Relaxed point defects in Be2Si2As3P (C2)

Each is one defect in a periodic cell, named by the atoms that it adds and removes. Nearby atoms may have rearranged, and its site needn't be the most stable one. Unless it was free, the lattice is the bulk crystal's, which may come from another functional.

Cr in place of one Si atom (As18Be12CrP6Si11, charge +2, atomic moments summing to 2 μB), relaxed in r2SCAN:
48
Lattice="-3.5327 7.9245 -4.717 3.5327 7.9245 4.717 4.7008 0 -9.4464" pbc="T T T"
As 2.309 4.019 -10.539
As 2.322 9.297 -10.533
Be 0.552 7.924 -10.098
As 4.688 11.865 -9.438
Be 2.938 5.275 -8.813
Be 2.948 10.53 -8.777
As 1.225 6.679 -8.358
Si 5.263 7.98 -7.668
Si 5.262 13.281 -7.655
Cr 5.213 2.776 -7.646
P 3.551 9.355 -7.077
P 3.528 14.649 -7.084
P 3.422 4.12 -7.048
Si 1.734 2.73 -6.49
Si 1.8 7.999 -6.511
Si 1.815 13.279 -6.511
As 5.835 6.668 -5.813
As -0.032 9.304 -5.812
Be 4.104 5.28 -5.353
Be -1.758 7.9 -5.368
Be 4.13 10.535 -5.366
As 2.329 1.296 -4.717
As 2.346 6.569 -4.723
As 2.383 11.863 -4.725
Be 0.574 5.26 -4.071
Be 6.49 7.909 -4.075
Be 0.639 10.549 -4.09
As 4.77 4.02 -3.632
As -1.123 6.66 -3.635
As 4.755 9.295 -3.62
As -1.091 11.944 -3.623
Si 2.912 2.712 -2.937
Si 2.907 7.976 -2.927
Si 2.901 13.294 -2.938
P 1.181 4.071 -2.368
P 1.169 9.352 -2.375
P 1.172 14.666 -2.363
Si -0.554 2.695 -1.809
Si -0.559 7.986 -1.786
Si -0.548 13.285 -1.79
As 3.485 6.643 -1.083
As 3.419 11.964 -1.081
Be 1.756 5.259 -0.668
Be 1.718 10.535 -0.663
As 0.014 1.295 -0.021
As 0.009 6.555 -0.006
Be 4.128 7.906 0.638
As 2.389 9.302 1.059

Cr in place of one Si atom (As18Be12CrP6Si11, atomic moments summing to 2 μB), relaxed in r2SCAN:
48
Lattice="-3.5327 7.9245 -4.717 3.5327 7.9245 4.717 4.7008 0 -9.4464" pbc="T T T"
As 2.31 9.284 -10.55
As 2.315 3.998 -10.54
Be 0.556 7.932 -10.093
As 4.69 11.848 -9.442
Be 2.935 5.293 -8.81
Be 2.94 10.564 -8.798
As 1.205 6.664 -8.354
Cr 5.226 2.784 -7.651
Si 5.257 7.998 -7.662
Si 5.261 13.275 -7.656
P 3.441 4.119 -7.055
P 3.531 9.348 -7.085
P 3.531 14.625 -7.084
Si 1.762 2.731 -6.501
Si 1.8 8.003 -6.513
Si 1.799 13.278 -6.512
As -0.083 4.012 -5.81
As 5.839 6.651 -5.824
As -0.042 9.29 -5.816
Be 4.103 5.295 -5.358
Be -1.76 7.906 -5.364
Be 4.119 10.558 -5.37
As 2.341 1.288 -4.725
As 2.339 6.571 -4.718
As 2.366 11.847 -4.725
Be 0.594 5.274 -4.078
Be 6.488 7.917 -4.076
Be 0.622 10.553 -4.083
As 4.74 4.005 -3.627
As -1.135 6.641 -3.623
As 4.758 9.288 -3.625
Si 2.901 2.716 -2.934
Si 2.91 8.003 -2.935
Si 2.902 13.285 -2.937
P 1.176 4.065 -2.362
P 1.17 9.344 -2.363
P 1.184 14.647 -2.362
Si -0.548 2.701 -1.792
Si -0.559 7.993 -1.786
Si -0.541 13.29 -1.789
As 3.501 6.651 -1.102
Be 1.768 5.28 -0.657
Be 1.732 10.562 -0.649
As 0.022 1.281 -0.003
As 0.007 6.554 0
Be 4.123 7.929 0.642
As 2.44 4.027 1.089
As 2.386 9.287 1.082

Cr in place of one Si atom (As18Be12CrP6Si11, charge -2, atomic moments summing to 3.1 μB), loosely relaxed in r2SCAN:
48
Lattice="-3.5327 7.9245 -4.717 3.5327 7.9245 4.717 4.7008 0 -9.4464" pbc="T T T"
As 2.345 3.988 -10.536
As 2.366 9.321 -10.518
Be 0.59 7.995 -10.113
As 4.665 11.866 -9.434
Be 2.91 5.296 -8.777
Be 2.952 10.54 -8.767
As 1.187 6.697 -8.37
Cr 5.155 2.778 -7.685
Si 5.264 7.973 -7.667
Si 5.267 13.282 -7.648
P 3.555 9.332 -7.058
P 3.537 14.647 -7.091
P 3.373 4.173 -7.014
Si 1.747 2.799 -6.504
Si 1.8 8.007 -6.507
Si 1.815 13.285 -6.517
As 5.821 6.607 -5.84
As -0.034 9.289 -5.807
Be 4.056 5.297 -5.352
Be -1.765 7.897 -5.399
Be 4.16 10.551 -5.361
As 2.334 1.315 -4.748
As 2.332 6.588 -4.69
As 2.415 11.84 -4.749
Be 0.576 5.279 -4.055
Be 6.503 7.91 -4.135
Be 0.652 10.58 -4.085
As 4.746 4.004 -3.628
As -1.137 6.659 -3.607
As 4.772 9.293 -3.601
As -1.05 11.899 -3.607
Si 2.902 2.716 -2.93
Si 2.907 8.025 -2.919
Si 2.905 13.285 -2.948
P 1.167 4.044 -2.35
P 1.171 9.354 -2.361
P 1.196 14.636 -2.38
Si -0.549 2.638 -1.799
Si -0.541 13.271 -1.829
Si -0.564 8.005 -1.743
As 3.496 6.637 -1.101
As 3.403 11.944 -1.078
Be 1.687 10.583 -0.65
Be 1.792 5.231 -0.608
As 0.023 1.209 -0.094
As 0.015 6.516 0.006
Be 4.13 7.936 0.63
As 2.367 9.285 1.038

Cr in place of one Si atom (As18Be12CrP6Si11, charge -4, atomic moments summing to 3.3 μB), relaxed in r2SCAN:
48
Lattice="-3.5327 7.9245 -4.717 3.5327 7.9245 4.717 4.7008 0 -9.4464" pbc="T T T"
As 2.356 3.99 -10.535
As 2.33 9.285 -10.515
Be 0.58 7.973 -10.105
As 4.642 11.855 -9.461
Be 2.907 5.307 -8.78
Be 2.948 10.508 -8.783
As 1.175 6.697 -8.366
Cr 5.163 2.823 -7.688
Si 5.262 7.959 -7.663
Si 5.257 13.259 -7.655
P 3.559 9.339 -7.055
P 3.536 14.637 -7.096
P 3.344 4.178 -7.042
Si 1.751 2.799 -6.498
Si 1.804 8.005 -6.511
Si 1.827 13.266 -6.521
As 5.811 6.589 -5.837
As -0.023 9.305 -5.797
Be 4.047 5.274 -5.373
Be -1.76 7.922 -5.381
Be 4.176 10.564 -5.374
As 2.339 1.307 -4.743
As 2.326 6.576 -4.683
As 2.443 11.841 -4.733
Be 0.567 5.264 -4.055
Be 6.5 7.898 -4.14
Be 0.669 10.601 -4.082
As 4.756 3.987 -3.642
As -1.14 6.655 -3.603
As 4.777 9.301 -3.612
As -1.009 11.934 -3.643
Si 2.905 2.724 -2.93
Si 2.909 8.049 -2.924
Si 2.906 13.311 -2.918
P 1.159 9.351 -2.363
P 1.204 14.672 -2.366
P 1.171 4.047 -2.342
Si -0.535 13.289 -1.866
Si -0.53 2.637 -1.768
Si -0.587 8.01 -1.724
As 3.51 6.653 -1.114
As 3.383 11.921 -1.066
Be 1.814 5.244 -0.615
Be 1.669 10.566 -0.646
As 0.002 1.199 -0.059
As 0.029 6.501 0.005
Be 4.125 7.943 0.635
As 2.365 9.29 1.05

Cr in place of one Si atom (As18Be12CrP6Si11, charge -3, atomic moments summing to 3.6 μB), loosely relaxed in r2SCAN:
48
Lattice="-3.5327 7.9245 -4.717 3.5327 7.9245 4.717 4.7008 0 -9.4464" pbc="T T T"
As 2.352 3.993 -10.544
As 2.324 9.276 -10.503
Be 0.576 7.963 -10.089
As 4.65 11.862 -9.456
Be 2.905 5.302 -8.775
Be 2.946 10.51 -8.783
As 1.168 6.685 -8.353
Cr 5.163 2.799 -7.679
Si 5.263 7.963 -7.667
Si 5.265 13.27 -7.662
P 3.558 9.33 -7.053
P 3.539 14.638 -7.094
P 3.365 4.182 -7.036
Si 1.766 2.808 -6.502
Si 1.795 8.007 -6.507
Si 1.82 13.28 -6.518
As 5.82 6.597 -5.841
As -0.026 9.305 -5.798
Be 4.056 5.283 -5.369
Be -1.76 7.912 -5.389
Be 4.172 10.562 -5.368
As 2.334 1.311 -4.746
As 2.335 6.589 -4.688
As 2.428 11.839 -4.744
Be 0.573 5.275 -4.056
Be 6.505 7.903 -4.141
Be 0.654 10.606 -4.079
As -1.034 11.938 -3.653
As 4.751 3.993 -3.633
As -1.135 6.66 -3.599
As 4.78 9.306 -3.608
Si 2.905 2.715 -2.933
Si 2.909 8.052 -2.928
Si 2.901 13.283 -2.927
P 1.156 9.353 -2.359
P 1.203 14.653 -2.37
P 1.173 4.043 -2.347
Si -0.544 13.272 -1.866
Si -0.529 2.631 -1.768
Si -0.59 8.008 -1.72
As 3.508 6.66 -1.122
As 3.397 11.922 -1.066
Be 1.812 5.255 -0.625
Be 1.676 10.573 -0.646
As 0.015 1.198 -0.063
As 0.025 6.507 0.006
Be 4.129 7.94 0.632
As 2.365 9.29 1.052

Cr in place of one Si atom (As18Be12CrP6Si11, charge -1, atomic moments summing to 2.6 μB), relaxed in r2SCAN:
48
Lattice="-3.5327 7.9245 -4.717 3.5327 7.9245 4.717 4.7008 0 -9.4464" pbc="T T T"
As 2.309 9.319 -10.569
As 2.345 3.98 -10.527
Be 0.572 7.958 -10.096
As 4.675 11.859 -9.435
Be 2.941 5.29 -8.775
Be 2.934 10.551 -8.807
As 1.203 6.669 -8.362
Cr 5.107 2.757 -7.73
Si 5.26 7.993 -7.665
Si 5.27 13.272 -7.642
P 3.537 9.345 -7.086
P 3.539 14.627 -7.078
P 3.438 4.196 -6.969
Si 1.781 2.784 -6.482
Si 1.802 8.006 -6.513
Si 1.807 13.277 -6.508
As 5.834 6.653 -5.819
As -0.039 9.282 -5.818
Be -1.739 7.847 -5.429
Be 4.138 10.55 -5.367
Be 4.071 5.347 -5.305
As 2.337 1.298 -4.727
As 2.332 6.611 -4.682
As 2.381 11.825 -4.738
Be 0.592 5.282 -4.068
Be 6.517 7.925 -4.091
Be 0.605 10.571 -4.08
As 4.745 4.01 -3.624
As -1.135 6.638 -3.62
As 4.78 9.305 -3.6
Si 2.911 13.265 -2.954
Si 2.906 2.717 -2.931
Si 2.911 8.037 -2.91
P 1.179 4.059 -2.362
P 1.165 9.361 -2.354
P 1.188 14.599 -2.4
Si -0.524 2.661 -1.792
Si -0.577 8.01 -1.781
Si -0.566 13.272 -1.814
As 3.499 6.645 -1.1
As 3.435 11.939 -1.087
Be 1.77 5.267 -0.636
Be 1.711 10.581 -0.642
As 0.091 1.186 -0.086
As 0.004 6.555 -0.004
Be 4.125 7.927 0.635
As 2.406 3.985 1.098
As 2.38 9.288 1.064

Cr in place of one Si atom (As18Be12CrP6Si11, charge +1, atomic moments summing to 1.3 μB), relaxed in r2SCAN:
48
Lattice="-3.5327 7.9245 -4.717 3.5327 7.9245 4.717 4.7008 0 -9.4464" pbc="T T T"
As 2.312 4.005 -10.534
As 2.328 9.288 -10.541
Be 0.547 7.931 -10.089
As 4.687 11.851 -9.435
Be 2.942 5.287 -8.809
Be 2.942 10.546 -8.772
As 1.219 6.666 -8.349
Si 5.261 7.987 -7.659
Cr 5.226 2.762 -7.64
Si 5.26 13.275 -7.649
P 3.451 4.102 -7.052
P 3.542 9.343 -7.071
P 3.53 14.631 -7.077
Si 1.753 2.73 -6.49
Si 1.797 7.998 -6.506
Si 1.809 13.277 -6.501
As -0.097 4.021 -5.801
As 5.842 6.658 -5.812
As -0.036 9.294 -5.808
Be -1.755 7.899 -5.358
Be 4.126 10.545 -5.359
Be 4.11 5.288 -5.347
As 2.332 1.286 -4.714
As 2.348 6.561 -4.718
As 2.375 11.853 -4.713
Be 0.583 5.267 -4.074
Be 6.488 7.908 -4.066
Be 0.629 10.554 -4.084
As 4.759 4.009 -3.619
As -1.129 6.642 -3.624
As 4.757 9.286 -3.614
Si 2.909 2.713 -2.933
Si 2.909 7.979 -2.926
Si 2.902 13.292 -2.931
P 1.181 4.06 -2.364
P 1.169 9.343 -2.368
P 1.175 14.654 -2.355
Si -0.555 2.699 -1.801
Si -0.553 7.983 -1.783
Si -0.545 13.287 -1.784
As 3.495 6.637 -1.085
Be 1.755 5.274 -0.668
Be 1.721 10.548 -0.653
As 0.017 1.297 -0.004
As 0.008 6.551 0.003
Be 4.123 7.919 0.646
As 2.421 4.017 1.105
As 2.385 9.289 1.074
